Relaxed point defects in Ir4Ge6Te3Se3 (R-3)

Each is one defect in a periodic cell, named by the atoms that it adds and removes. Nearby atoms may have rearranged, and its site needn't be the most stable one. Unless it was free, the lattice is the bulk crystal's, which may come from another functional.

One Te vacancy (Ge24Ir16Se12Te11, charge -4), relaxed in r2SCAN+rVV10:
63
Lattice="-6.1884 -10.7185 0 -12.3767 0 0 0 -7.1457 -10.2436" pbc="T T T"
Se -11.379 -16.253 -10.18
Se -7.477 -12.501 -10.18
Se -7.012 -8.765 -10.188
Te -15.513 -17.111 -9.186
Te -13.251 -10.157 -9.19
Ir -12.366 -14.278 -8.905
Ir -6.082 -14.165 -8.893
Ir -9.242 -9.004 -8.89
Ir -3.148 -8.934 -8.883
Ge -4.168 -12.877 -8.584
Ge -9.103 -11.39 -8.61
Ge -5.247 -7.857 -8.574
Ge -1.957 -6.822 -8.081
Ge -17.691 -16.119 -7.834
Ge -11.36 -8.891 -7.749
Ge -13.415 -12.474 -7.645
Ge -7.252 -5.333 -7.621
Ge -10.535 -14.243 -7.424
Ge -7.166 -13.666 -6.88
Ge -3.246 -10.03 -6.779
Ge -8.212 -8.517 -6.756
Ir -9.242 -12.518 -6.473
Ir -15.488 -12.41 -6.458
Ir -12.386 -7.152 -6.454
Ir -6.231 -7.194 -6.473
Te -11.505 -11.2 -6.172
Te -3.962 -5.833 -6.231
Te -9.28 -4.319 -6.17
Se -5.362 -12.73 -5.166
Se -8.286 -10.49 -5.186
Se -4.91 -8.994 -5.145
Se -13.656 -8.838 -5.111
Se -10.201 -7.406 -5.122
Se -13.215 -5.205 -5.096
Te -9.31 -13.543 -4.056
Te -14.566 -12.024 -4.038
Te -7.063 -6.635 -4.044
Ir -6.179 -10.731 -3.811
Ir -12.348 -10.648 -3.763
Ir -9.339 -5.373 -3.752
Ir -3.049 -5.433 -3.782
Ge -15.276 -7.803 -3.468
Ge -11.476 -4.315 -3.472
Ge -10.379 -9.305 -3.449
Ge -11.349 -12.52 -2.587
Ge -5.162 -5.377 -2.59
Ge -8.232 -3.586 -2.598
Ge -16.503 -10.736 -2.507
Ge -1.033 -1.768 -2.509
Ge -7.229 -9.01 -2.434
Ge -13.212 -10.006 -1.586
Ge -9.419 -6.548 -1.6
Ge -14.404 -4.967 -1.645
Ir -9.376 -8.898 -1.39
Ir -12.421 -3.637 -1.351
Ir -15.376 -8.947 -1.347
Ir -6.194 -3.591 -1.311
Te -9.234 -11.439 -1.037
Te -5.326 -7.703 -1.032
Te -10.192 -2.285 -1.045
Se -14.444 -6.909 -0.082
Se -3.991 -3.828 -0.056
Se -11.084 -5.426 -0.022

One Te vacancy (Ge24Ir16Se12Te11, charge +1, atomic moments summing to 0.6 μB), relaxed in r2SCAN+rVV10:
63
Lattice="-6.1884 -10.7185 0 -12.3767 0 0 0 -7.1457 -10.2436" pbc="T T T"
Se -11.444 -16.248 -10.219
Se -7.482 -12.483 -10.208
Se -4.06 -10.966 -10.198
Se -7.03 -8.744 -10.22
Te -15.492 -17.113 -9.198
Te -13.241 -10.18 -9.194
Ir -12.38 -14.272 -8.921
Ir -6.139 -14.216 -8.916
Ir -9.227 -8.996 -8.906
Ir -3.157 -8.918 -8.898
Ge -4.201 -12.911 -8.593
Ge -9.098 -11.377 -8.614
Ge -5.295 -7.856 -8.616
Ge -17.545 -16.08 -7.771
Ge -11.336 -8.9 -7.751
Ge -13.42 -12.485 -7.634
Ge -2.022 -7.278 -7.644
Ge -7.245 -5.344 -7.646
Ge -10.534 -14.185 -7.468
Ge -7.121 -13.62 -6.813
Ge -3.32 -10.075 -6.767
Ge -8.164 -8.542 -6.799
Ir -9.231 -12.506 -6.473
Ir -15.53 -12.442 -6.472
Ir -6.207 -7.196 -6.494
Ir -12.359 -7.122 -6.445
Te -11.508 -11.204 -6.177
Te -3.97 -5.815 -6.24
Te -9.273 -4.33 -6.174
Se -5.363 -12.712 -5.165
Se -8.282 -10.468 -5.181
Se -4.902 -8.982 -5.15
Se -13.655 -8.862 -5.083
Se -10.235 -7.39 -5.094
Se -13.213 -5.16 -5.095
Te -9.292 -13.526 -4.057
Te -14.556 -12.011 -4.071
Te -7.056 -6.606 -4.077
Ir -6.172 -10.722 -3.828
Ir -12.322 -10.646 -3.757
Ir -9.348 -5.362 -3.767
Ir -3.05 -5.418 -3.796
Ge -15.278 -7.784 -3.466
Ge -11.476 -4.305 -3.467
Ge -10.346 -9.327 -3.449
Ge -5.165 -5.346 -2.616
Ge -8.223 -3.576 -2.609
Ge -5.158 -1.816 -2.601
Ge -16.509 -10.727 -2.51
Ge -7.207 -8.954 -2.521
Ge -1.005 -1.761 -2.512
Ge -14.381 -4.967 -1.669
Ge -13.234 -9.976 -1.624
Ge -9.446 -6.51 -1.634
Ir -15.382 -8.932 -1.351
Ir -9.32 -8.877 -1.363
Ir -12.412 -3.64 -1.353
Ir -6.184 -3.579 -1.296
Te -5.319 -7.701 -1.071
Te -10.182 -2.28 -1.06
Te -3.042 -0.742 -1.061
Se -14.503 -6.892 -0.047
Se -11.086 -5.416 -0.025

One Te vacancy (Ge24Ir16Se12Te11, charge -1, atomic moments summing to 2 μB), relaxed in r2SCAN+rVV10:
63
Lattice="-6.1884 -10.7185 0 -12.3767 0 0 0 -7.1457 -10.2436" pbc="T T T"
Se -11.429 -16.262 -10.206
Se -7.476 -12.496 -10.189
Se -4.034 -10.973 -10.232
Se -7.022 -8.752 -10.207
Te -15.497 -17.112 -9.192
Te -13.247 -10.171 -9.192
Ir -12.37 -14.278 -8.916
Ir -6.114 -14.191 -8.897
Ir -9.233 -9.001 -8.899
Ir -3.149 -8.926 -8.887
Ge -4.188 -12.889 -8.582
Ge -9.104 -11.386 -8.612
Ge -5.273 -7.865 -8.591
Ge -1.983 -7.038 -7.892
Ge -17.586 -16.087 -7.777
Ge -11.347 -8.897 -7.751
Ge -13.418 -12.482 -7.643
Ge -7.247 -5.343 -7.637
Ge -10.542 -14.216 -7.439
Ge -7.131 -13.632 -6.829
Ge -3.268 -10.048 -6.767
Ge -8.186 -8.536 -6.779
Ir -9.237 -12.518 -6.474
Ir -15.509 -12.427 -6.463
Ir -6.22 -7.197 -6.482
Ir -12.382 -7.14 -6.456
Te -11.508 -11.206 -6.175
Te -3.972 -5.821 -6.232
Te -9.274 -4.325 -6.172
Se -5.359 -12.715 -5.165
Se -8.288 -10.482 -5.187
Se -4.899 -8.985 -5.147
Se -13.656 -8.855 -5.109
Se -10.231 -7.397 -5.109
Se -13.218 -5.181 -5.098
Te -9.297 -13.534 -4.053
Te -14.558 -12.018 -4.054
Te -7.062 -6.625 -4.057
Ir -6.176 -10.724 -3.824
Ir -12.334 -10.645 -3.76
Ir -9.347 -5.367 -3.762
Ir -3.05 -5.425 -3.786
Ge -10.365 -9.309 -3.452
Ge -15.28 -7.796 -3.473
Ge -11.479 -4.31 -3.471
Ge -11.342 -12.525 -2.591
Ge -5.163 -5.363 -2.603
Ge -8.228 -3.579 -2.604
Ge -16.509 -10.731 -2.51
Ge -7.225 -8.978 -2.49
Ge -1.016 -1.762 -2.511
Ge -14.386 -4.971 -1.658
Ge -13.23 -9.986 -1.616
Ge -9.444 -6.53 -1.627
Ir -9.349 -8.887 -1.373
Ir -12.415 -3.638 -1.353
Ir -15.381 -8.939 -1.349
Ir -6.188 -3.586 -1.303
Te -10.186 -2.281 -1.054
Te -5.321 -7.699 -1.046
Te -3.039 -0.733 -1.044
Se -14.474 -6.899 -0.063
Se -11.085 -5.42 -0.022

One Te vacancy (Ge24Ir16Se12Te11, charge -3, atomic moments summing to 0.7 μB), relaxed in r2SCAN+rVV10:
63
Lattice="-6.1884 -10.7185 0 -12.3767 0 0 0 -7.1457 -10.2436" pbc="T T T"
Se -11.388 -16.249 -10.185
Se -7.464 -12.487 -10.171
Se -4.021 -10.966 -10.231
Se -7.012 -8.753 -10.195
Te -15.5 -17.112 -9.192
Te -13.245 -10.156 -9.189
Ir -12.377 -14.278 -8.908
Ir -6.112 -14.209 -8.891
Ir -9.238 -9.001 -8.893
Ir -3.132 -8.904 -8.89
Ge -4.201 -12.884 -8.582
Ge -9.098 -11.387 -8.608
Ge -5.242 -7.835 -8.587
Ge -1.912 -6.821 -8.06
Ge -17.631 -16.122 -7.795
Ge -11.351 -8.896 -7.744
Ge -13.423 -12.475 -7.645
Ge -7.245 -5.336 -7.62
Ge -10.536 -14.246 -7.434
Ge -7.154 -13.674 -6.845
Ge -3.248 -10.024 -6.779
Ge -8.196 -8.527 -6.766
Ir -9.237 -12.528 -6.48
Ir -15.513 -12.415 -6.468
Ir -6.221 -7.195 -6.478
Ir -12.384 -7.154 -6.448
Te -11.506 -11.21 -6.178
Te -3.952 -5.839 -6.241
Te -9.275 -4.32 -6.168
Se -5.368 -12.722 -5.169
Se -8.283 -10.496 -5.197
Se -4.908 -8.992 -5.145
Se -13.661 -8.85 -5.121
Se -10.207 -7.407 -5.114
Se -13.216 -5.204 -5.093
Te -9.311 -13.54 -4.055
Te -14.569 -12.03 -4.052
Te -7.064 -6.633 -4.049
Ir -12.354 -10.653 -3.77
Ir -6.181 -10.73 -3.815
Ir -9.341 -5.371 -3.75
Ir -3.051 -5.429 -3.782
Ge -10.389 -9.307 -3.451
Ge -15.282 -7.802 -3.475
Ge -11.477 -4.319 -3.467
Ge -11.349 -12.517 -2.585
Ge -5.165 -5.368 -2.592
Ge -8.228 -3.588 -2.595
Ge -16.508 -10.735 -2.511
Ge -1.032 -1.768 -2.513
Ge -7.236 -9.007 -2.446
Ge -14.398 -4.971 -1.651
Ge -13.218 -10.006 -1.595
Ge -9.429 -6.55 -1.606
Ir -15.38 -8.944 -1.354
Ir -9.383 -8.897 -1.395
Ir -12.421 -3.641 -1.352
Ir -6.188 -3.584 -1.297
Te -9.227 -11.435 -1.041
Te -5.326 -7.705 -1.047
Te -10.192 -2.281 -1.046
Se -14.465 -6.906 -0.067
Se -11.093 -5.427 -0.024

One Se vacancy (Ge24Ir16Se11Te12, charge +2), loosely relaxed in r2SCAN+rVV10:
63
Lattice="-6.1884 -10.7185 0 -12.3767 0 0 0 -7.1457 -10.2436" pbc="T T T"
Se -7.495 -12.443 -10.222
Se -4.068 -11.007 -10.173
Se -7.026 -8.747 -10.212
Te -15.475 -17.049 -9.217
Te -8.371 -15.602 -9.208
Te -13.239 -10.185 -9.169
Ir -12.298 -14.313 -8.922
Ir -6.179 -14.202 -8.866
Ir -9.233 -8.971 -8.904
Ir -3.155 -8.94 -8.895
Ge -9.085 -11.341 -8.589
Ge -5.295 -7.899 -8.583
Ge -4.404 -12.747 -8.415
Ge -2.022 -7.143 -7.755
Ge -17.528 -16.082 -7.728
Ge -13.406 -12.541 -7.668
Ge -11.342 -8.901 -7.738
Ge -10.295 -14.298 -7.632
Ge -7.184 -5.318 -7.617
Ge -3.233 -10.046 -6.752
Ge -8.212 -8.514 -6.774
Ge -7.102 -13.579 -6.732
Ir -9.222 -12.497 -6.471
Ir -15.519 -12.431 -6.462
Ir -6.224 -7.206 -6.471
Ir -12.369 -7.144 -6.431
Te -11.513 -11.246 -6.204
Te -3.994 -5.864 -6.19
Te -9.253 -4.324 -6.18
Se -8.32 -10.463 -5.158
Se -4.91 -8.997 -5.162
Se -5.345 -12.702 -5.131
Se -13.65 -8.877 -5.115
Se -10.239 -7.399 -5.094
Se -13.225 -5.186 -5.089
Te -9.316 -13.537 -4.074
Te -14.533 -12.038 -4.079
Te -7.069 -6.615 -4.063
Ir -12.323 -10.668 -3.787
Ir -6.183 -10.711 -3.826
Ir -3.069 -5.46 -3.777
Ir -9.353 -5.36 -3.777
Ge -10.352 -9.334 -3.479
Ge -15.35 -7.871 -3.532
Ge -11.478 -4.315 -3.465
Ge -16.505 -10.786 -2.564
Ge -5.192 -5.354 -2.619
Ge -8.223 -3.58 -2.609
Ge -5.159 -1.814 -2.602
Ge -7.22 -12.453 -2.497
Ge -7.186 -8.935 -2.498
Ge -14.399 -4.771 -1.801
Ge -13.283 -10.045 -1.678
Ge -9.47 -6.502 -1.662
Ir -15.438 -9.023 -1.412
Ir -9.31 -8.87 -1.352
Ir -12.422 -3.637 -1.338
Ir -6.181 -3.583 -1.297
Te -10.182 -2.282 -1.054
Te -3.075 -0.754 -1.051
Te -5.246 -7.632 -1.026
Se -11.524 -9.116 -0.06
Se -11.078 -5.435 -0.028

One Se vacancy (Ge24Ir16Se11Te12, charge -2), relaxed in r2SCAN+rVV10:
63
Lattice="-6.1884 -10.7185 0 -12.3767 0 0 0 -7.1457 -10.2436" pbc="T T T"
Se -7.487 -12.433 -10.23
Se -7.048 -8.737 -10.223
Se -4.094 -11.015 -10.147
Te -15.478 -17.07 -9.231
Te -8.34 -15.596 -9.206
Te -13.278 -10.204 -9.218
Ir -12.298 -14.302 -8.907
Ir -6.146 -14.204 -8.876
Ir -9.255 -8.988 -8.899
Ir -3.171 -8.931 -8.895
Ge -9.105 -11.356 -8.583
Ge -5.301 -7.844 -8.61
Ge -4.417 -12.689 -8.412
Ge -17.509 -16.089 -7.751
Ge -13.568 -12.608 -7.836
Ge -2.038 -7.134 -7.755
Ge -13.393 -16.014 -7.663
Ge -11.37 -8.939 -7.748
Ge -10.323 -14.286 -7.618
Ge -3.275 -10.029 -6.75
Ge -8.218 -8.504 -6.783
Ge -7.106 -13.591 -6.741
Ir -6.248 -7.194 -6.491
Ir -12.367 -7.14 -6.452
Ir -9.197 -12.49 -6.45
Ir -15.546 -12.401 -6.429
Te -15.443 -15.021 -6.176
Te -11.544 -11.285 -6.234
Te -3.99 -5.864 -6.223
Se -4.927 -8.99 -5.163
Se -5.364 -12.701 -5.096
Se -8.33 -10.443 -5.132
Se -13.64 -8.855 -5.111
Se -10.239 -7.394 -5.097
Se -13.217 -5.169 -5.114
Te -14.543 -11.996 -4.068
Te -7.038 -6.588 -4.062
Te -3.103 -2.828 -4.054
Ir -6.189 -10.711 -3.786
Ir -12.312 -10.644 -3.795
Ir -9.346 -5.355 -3.776
Ir -3.027 -5.415 -3.823
Ge -10.322 -9.344 -3.491
Ge -15.247 -7.766 -3.469
Ge -11.491 -4.339 -3.46
Ge -11.342 -12.518 -2.62
Ge -5.117 -5.308 -2.627
Ge -8.237 -3.548 -2.61
Ge -16.509 -10.727 -2.495
Ge -7.158 -8.908 -2.475
Ge -1.033 -1.81 -2.502
Ge -13.234 -9.965 -1.67
Ge -9.462 -6.495 -1.648
Ge -14.327 -5.37 -1.611
Ir -15.377 -8.932 -1.402
Ir -9.298 -8.866 -1.354
Ir -12.433 -3.707 -1.362
Ir -6.19 -3.567 -1.319
Te -10.22 -2.284 -1.065
Te -3.073 -0.758 -1.054
Te -5.205 -7.591 -1.033
Se -11.53 -9.096 -0.039
Se -11.102 -5.456 -0.019

One Se vacancy (Ge24Ir16Se11Te12, charge -4), relaxed in r2SCAN+rVV10:
63
Lattice="-6.1884 -10.7185 0 -12.3767 0 0 0 -7.1457 -10.2436" pbc="T T T"
Se -7.048 -8.74 -10.214
Se -4.156 -10.952 -10.097
Te -15.452 -17.055 -9.236
Te -8.351 -15.61 -9.208
Te -13.274 -10.175 -9.234
Ir -12.292 -14.297 -8.903
Ir -6.154 -14.22 -8.899
Ir -9.246 -8.986 -8.898
Ir -3.179 -8.906 -8.889
Ge -9.124 -11.363 -8.598
Ge -5.309 -7.826 -8.612
Ge -4.442 -12.688 -8.431
Ge -13.619 -12.619 -7.913
Ge -17.504 -16.098 -7.764
Ge -11.363 -8.939 -7.751
Ge -13.395 -16.01 -7.662
Ge -2.036 -7.135 -7.734
Ge -10.338 -14.326 -7.59
Ge -7.117 -13.611 -6.754
Ge -8.232 -8.495 -6.78
Ge -3.32 -10.024 -6.747
Ir -9.214 -12.503 -6.465
Ir -15.561 -12.408 -6.462
Ir -6.255 -7.192 -6.495
Ir -12.359 -7.141 -6.449
Te -11.563 -11.295 -6.264
Te -15.45 -15.022 -6.187
Te -3.973 -5.907 -6.158
Se -8.36 -10.444 -5.165
Se -4.983 -9.037 -5.222
Se -5.379 -12.714 -5.117
Se -13.632 -8.833 -5.072
Se -10.228 -7.394 -5.108
Se -13.21 -5.158 -5.119
Te -14.54 -12.017 -4.105
Te -7.021 -6.59 -4.058
Te -9.296 -13.54 -4.049
Ir -12.307 -10.66 -3.82
Ir -6.237 -10.743 -3.825
Ir -9.339 -5.356 -3.78
Ir -3.001 -5.387 -3.782
Ge -10.321 -9.356 -3.509
Ge -11.495 -4.352 -3.445
Ge -14.893 -7.634 -3.2
Ge -11.353 -12.526 -2.63
Ge -16.546 -10.73 -2.558
Ge -5.075 -5.321 -2.592
Ge -8.23 -3.547 -2.63
Ge -7.157 -8.92 -2.492
Ge -1.036 -1.806 -2.51
Ge -13.246 -9.947 -1.706
Ge -9.47 -6.496 -1.658
Ir -15.405 -9.035 -1.411
Ir -9.306 -8.868 -1.365
Ge -14.361 -5.265 -1.414
Ir -12.408 -3.653 -1.368
Ir -6.196 -3.57 -1.319
Te -10.167 -2.294 -1.084
Te -3.084 -0.756 -1.061
Te -5.167 -7.632 -1.043
Se -11.55 -9.087 -0.057
Se -11.108 -5.457 -0.026
Se -7.492 -5.302 -0.002

One Se vacancy (Ge24Ir16Se11Te12, charge +1, atomic moments summing to 0.6 μB), loosely relaxed in r2SCAN+rVV10:
63
Lattice="-6.1884 -10.7185 0 -12.3767 0 0 0 -7.1457 -10.2436" pbc="T T T"
Se -7.492 -12.447 -10.229
Se -4.066 -11.01 -10.181
Se -7.029 -8.746 -10.211
Te -15.462 -17.059 -9.211
Te -8.366 -15.608 -9.209
Te -13.244 -10.193 -9.172
Ir -12.329 -14.32 -8.954
Ir -6.173 -14.207 -8.871
Ir -9.243 -8.981 -8.903
Ir -3.154 -8.944 -8.892
Ge -9.085 -11.348 -8.591
Ge -5.294 -7.894 -8.587
Ge -4.401 -12.748 -8.419
Ge -2.025 -7.144 -7.752
Ge -17.52 -16.089 -7.736
Ge -10.318 -14.292 -7.65
Ge -13.441 -12.562 -7.704
Ge -11.347 -8.912 -7.735
Ge -13.393 -16.049 -7.644
Ge -8.209 -8.518 -6.782
Ge -7.109 -13.587 -6.737
Ge -3.242 -10.043 -6.743
Ir -9.222 -12.499 -6.475
Ir -15.528 -12.428 -6.456
Ir -6.228 -7.209 -6.475
Ir -12.369 -7.143 -6.436
Te -11.527 -11.263 -6.209
Te -3.998 -5.864 -6.198
Te -9.254 -4.322 -6.181
Se -8.325 -10.459 -5.155
Se -5.35 -12.706 -5.122
Se -4.907 -8.992 -5.148
Se -13.651 -8.867 -5.111
Se -10.239 -7.399 -5.095
Se -13.223 -5.183 -5.094
Te -9.319 -13.531 -4.072
Te -14.54 -12.021 -4.07
Te -7.066 -6.614 -4.066
Ir -12.322 -10.655 -3.787
Ir -6.185 -10.717 -3.816
Ir -9.353 -5.36 -3.778
Ir -3.071 -5.441 -3.791
Ge -10.342 -9.338 -3.484
Ge -15.307 -7.833 -3.492
Ge -11.479 -4.316 -3.465
Ge -11.353 -12.522 -2.603
Ge -5.188 -5.349 -2.625
Ge -8.225 -3.57 -2.615
Ge -16.514 -10.746 -2.526
Ge -7.173 -8.93 -2.491
Ge -1.03 -1.751 -2.497
Ge -14.395 -4.837 -1.777
Ge -13.255 -9.98 -1.672
Ge -9.47 -6.508 -1.663
Ir -15.404 -8.98 -1.388
Ir -9.304 -8.875 -1.356
Ir -12.423 -3.657 -1.335
Ir -6.183 -3.58 -1.301
Te -10.192 -2.283 -1.06
Te -5.227 -7.627 -1.028
Te -3.071 -0.759 -1.049
Se -11.506 -9.143 -0.042
Se -11.078 -5.444 -0.029

One Se vacancy (Ge24Ir16Se11Te12, charge -1, atomic moments summing to 0.7 μB), relaxed in r2SCAN+rVV10:
63
Lattice="-6.1884 -10.7185 0 -12.3767 0 0 0 -7.1457 -10.2436" pbc="T T T"
Se -7.496 -12.439 -10.234
Se -7.045 -8.728 -10.22
Se -4.105 -11.004 -10.139
Te -15.477 -17.056 -9.231
Te -8.354 -15.596 -9.206
Te -13.279 -10.214 -9.218
Ir -12.321 -14.301 -8.937
Ir -6.162 -14.199 -8.872
Ir -9.258 -8.981 -8.908
Ir -3.164 -8.929 -8.89
Ge -9.104 -11.35 -8.589
Ge -5.298 -7.861 -8.601
Ge -4.422 -12.698 -8.419
Ge -13.491 -12.57 -7.753
Ge -11.375 -8.929 -7.758
Ge -2.036 -7.131 -7.753
Ge -17.517 -16.084 -7.746
Ge -13.397 -16.028 -7.663
Ge -10.33 -14.287 -7.627
Ge -8.224 -8.502 -6.785
Ge -7.111 -13.588 -6.736
Ge -3.268 -10.031 -6.748
Ir -9.209 -12.49 -6.46
Ir -6.246 -7.199 -6.492
Ir -15.542 -12.411 -6.449
Ir -12.369 -7.141 -6.448
Te -15.444 -15.026 -6.181
Te -11.534 -11.272 -6.223
Te -3.998 -5.861 -6.215
Se -4.924 -8.99 -5.16
Se -5.358 -12.697 -5.11
Se -8.326 -10.447 -5.138
Se -13.643 -8.86 -5.11
Se -10.237 -7.396 -5.099
Se -13.222 -5.17 -5.111
Te -14.553 -11.997 -4.067
Te -7.035 -6.588 -4.064
Te -3.108 -2.83 -4.058
Ir -12.315 -10.653 -3.792
Ir -6.187 -10.712 -3.791
Ir -9.344 -5.354 -3.78
Ir -3.031 -5.417 -3.81
Ge -10.324 -9.346 -3.49
Ge -15.261 -7.774 -3.479
Ge -11.487 -4.339 -3.466
Ge -11.341 -12.522 -2.61
Ge -5.122 -5.306 -2.617
Ge -8.237 -3.551 -2.613
Ge -16.515 -10.721 -2.493
Ge -7.158 -8.909 -2.481
Ge -1.031 -1.813 -2.505
Ge -13.241 -9.95 -1.68
Ge -9.46 -6.498 -1.658
Ge -14.297 -5.393 -1.617
Ir -15.38 -8.927 -1.4
Ir -9.296 -8.867 -1.357
Ir -12.431 -3.715 -1.362
Ir -6.198 -3.564 -1.308
Te -10.226 -2.274 -1.07
Te -3.063 -0.76 -1.053
Te -5.213 -7.595 -1.028
Se -11.512 -9.116 -0.038
Se -11.089 -5.447 -0.029

One Se vacancy (Ge24Ir16Se11Te12, charge -3, atomic moments summing to 0.7 μB), relaxed in r2SCAN+rVV10:
63
Lattice="-6.1884 -10.7185 0 -12.3767 0 0 0 -7.1457 -10.2436" pbc="T T T"
Se -7.487 -12.442 -10.236
Se -7.047 -8.732 -10.222
Se -4.113 -10.983 -10.132
Te -15.468 -17.06 -9.238
Te -8.348 -15.604 -9.202
Te -13.274 -10.183 -9.231
Ir -12.294 -14.295 -8.9
Ir -6.15 -14.215 -8.888
Ir -9.253 -8.983 -8.902
Ir -3.174 -8.915 -8.893
Ge -9.119 -11.358 -8.596
Ge -5.301 -7.824 -8.614
Ge -4.422 -12.697 -8.431
Ge -13.594 -12.608 -7.877
Ge -17.508 -16.097 -7.757
Ge -13.391 -16.007 -7.659
Ge -11.367 -8.937 -7.747
Ge -2.036 -7.135 -7.737
Ge -10.332 -14.307 -7.598
Ge -7.113 -13.599 -6.752
Ge -3.321 -10.033 -6.76
Ge -8.226 -8.499 -6.785
Ir -9.206 -12.492 -6.46
Ir -6.252 -7.193 -6.494
Ir -15.558 -12.406 -6.449
Ir -12.362 -7.14 -6.443
Te -15.447 -15.023 -6.184
Te -11.555 -11.288 -6.247
Te -3.979 -5.888 -6.185
Se -8.348 -10.44 -5.154
Se -4.958 -9.017 -5.194
Se -5.374 -12.71 -5.108
Se -13.631 -8.843 -5.08
Se -10.231 -7.394 -5.099
Se -13.214 -5.163 -5.111
Te -9.294 -13.54 -4.055
Te -14.543 -12.011 -4.089
Te -7.026 -6.592 -4.06
Ir -12.31 -10.656 -3.802
Ir -6.22 -10.732 -3.81
Ir -9.338 -5.355 -3.778
Ir -3.01 -5.396 -3.791
Ge -10.323 -9.352 -3.497
Ge -11.487 -4.34 -3.458
Ge -15.092 -7.705 -3.339
Ge -11.347 -12.524 -2.623
Ge -5.1 -5.316 -2.606
Ge -8.231 -3.547 -2.621
Ge -16.534 -10.735 -2.529
Ge -7.156 -8.918 -2.482
Ge -1.032 -1.808 -2.505
Ge -13.244 -9.967 -1.679
Ge -9.461 -6.493 -1.652
Ge -14.334 -5.313 -1.519
Ir -15.393 -8.995 -1.407
Ir -9.302 -8.864 -1.358
Ir -12.419 -3.679 -1.369
Ir -6.191 -3.568 -1.315
Te -10.19 -2.295 -1.077
Te -3.074 -0.753 -1.057
Te -5.181 -7.613 -1.037
Se -11.538 -9.086 -0.042
Se -11.103 -5.455 -0.019

One interstitial Ge atom (Ge25Ir16Se12Te12, charge +2), loosely relaxed in r2SCAN+rVV10:
65
Lattice="-6.1884 -10.7185 0 -12.3767 0 0 0 -7.1457 -10.2436" pbc="T T T"
Se -7.494 -12.42 -10.241
Se -4.068 -10.947 -10.207
Se -7.045 -8.723 -10.214
Te -15.5 -17.101 -9.195
Te -8.361 -15.54 -9.201
Te -13.248 -10.148 -9.188
Ir -12.389 -14.277 -8.959
Ir -6.109 -14.145 -8.863
Ir -9.248 -8.981 -8.902
Ir -3.154 -8.895 -8.896
Ge -16.248 -13.117 -8.822
Ge -9.1 -11.35 -8.581
Ge -5.301 -7.864 -8.588
Ge -2.038 -7.093 -7.75
Ge -17.516 -16.078 -7.726
Ge -13.383 -12.48 -7.652
Ge -11.354 -8.885 -7.737
Ge -13.412 -16.044 -7.641
Ge -10.366 -14.289 -7.631
Ge -5.595 -11.681 -7.572
Ge -8.204 -8.527 -6.78
Ge -7.209 -13.734 -6.703
Ge -3.194 -9.969 -6.729
Ir -9.247 -12.509 -6.463
Ir -15.56 -12.402 -6.534
Ir -6.238 -7.191 -6.474
Ir -12.386 -7.12 -6.427
Te -15.459 -15.026 -6.177
Te -11.507 -11.221 -6.186
Te -4.018 -5.831 -6.193
Se -8.335 -10.452 -5.155
Se -5.368 -12.65 -5.129
Se -4.911 -8.961 -5.144
Se -13.661 -8.84 -5.099
Se -10.25 -7.388 -5.088
Se -13.243 -5.185 -5.076
Te -9.337 -13.51 -4.052
Te -14.581 -11.993 -4.108
Te -7.077 -6.595 -4.067
Ir -6.196 -10.687 -3.816
Ir -12.356 -10.637 -3.788
Ir -3.08 -5.4 -3.791
Ir -9.369 -5.345 -3.773
Ge -10.381 -9.312 -3.464
Ge -15.328 -7.778 -3.485
Ge -11.498 -4.389 -3.396
Ge -11.376 -12.499 -2.61
Ge -5.195 -5.31 -2.631
Ge -8.246 -3.54 -2.622
Ge -7.237 -12.45 -2.505
Ge -16.538 -10.708 -2.504
Ge -7.235 -8.929 -2.517
Ge -13.278 -9.984 -1.659
Ge -9.493 -6.485 -1.656
Ge -14.415 -4.89 -1.695
Ir -12.433 -3.616 -1.352
Ir -15.409 -8.911 -1.35
Ir -9.329 -8.845 -1.344
Ir -6.204 -3.552 -1.308
Te -9.278 -11.449 -1.055
Te -5.329 -7.652 -1.06
Te -10.196 -2.261 -1.059
Se -14.434 -6.916 -0.115
Se -11.53 -9.113 -0.031
Se -11.098 -5.401 -0.027

One interstitial Ge atom (Ge25Ir16Se12Te12, charge -2), relaxed in r2SCAN+rVV10:
65
Lattice="-6.1884 -10.7185 0 -12.3767 0 0 0 -7.1457 -10.2436" pbc="T T T"
Te -8.304 -15.672 -9.213
Te -13.169 -10.266 -9.233
Te -9.236 -6.453 -9.249
Ir -12.302 -14.347 -9.006
Ir -6.078 -14.288 -8.942
Ir -9.158 -9.062 -8.948
Ir -3.072 -8.966 -8.929
Ge -4.105 -12.956 -8.637
Ge -9.032 -11.437 -8.645
Ge -5.169 -7.839 -8.584
Ge -1.742 -7.269 -8.007
Ge -17.439 -16.146 -7.786
Ge -11.263 -9.001 -7.785
Ge -13.285 -12.66 -7.57
Ge -7.131 -5.366 -7.635
Ge -10.31 -14.453 -7.532
Ge -7.027 -13.618 -6.841
Ge -3.194 -10.112 -6.807
Ge -8.088 -8.607 -6.845
Ir -15.463 -12.494 -6.506
Ir -9.13 -12.543 -6.526
Ir -12.317 -7.208 -6.505
Ir -6.142 -7.241 -6.489
Te -11.414 -11.265 -6.248
Te -9.241 -4.404 -6.234
Ge -4.346 -5.587 -5.937
Se -5.292 -12.74 -5.208
Se -8.255 -10.506 -5.186
Se -4.821 -9.014 -5.198
Se -13.599 -8.917 -5.153
Se -13.223 -5.232 -5.187
Te -6.109 -3.636 -5.162
Se -10.207 -7.467 -5.127
Te -9.161 -13.574 -4.101
Te -14.544 -12.034 -4.09
Te -7.04 -6.737 -4.069
Ir -6.114 -10.763 -3.857
Ir -12.279 -10.694 -3.831
Ir -3.005 -5.478 -3.846
Ir -9.328 -5.434 -3.816
Ge -10.3 -9.389 -3.504
Ge -15.256 -7.833 -3.544
Ge -11.454 -4.367 -3.533
Ge -5.129 -1.948 -2.78
Ge -5.133 -5.402 -2.681
Ge -8.142 -3.625 -2.703
Ge -16.465 -10.781 -2.536
Ge -7.142 -9.016 -2.54
Ge -0.954 -1.809 -2.544
Ge -13.198 -10.05 -1.698
Ge -9.419 -6.557 -1.686
Ge -14.31 -5.035 -1.729
Ir -15.324 -8.984 -1.409
Ir -9.257 -8.93 -1.384
Ir -12.349 -3.7 -1.403
Ir -6.125 -3.633 -1.322
Te -5.244 -7.756 -1.099
Te -10.121 -2.331 -1.104
Te -3.016 -0.823 -1.113
Se -11.461 -9.174 -0.07
Se -14.429 -6.937 -0.085
Se -11.023 -5.481 -0.055
Se -7.407 -5.359 -0.021
Se -3.999 -3.868 0.001
Se -6.934 -1.64 -0.002
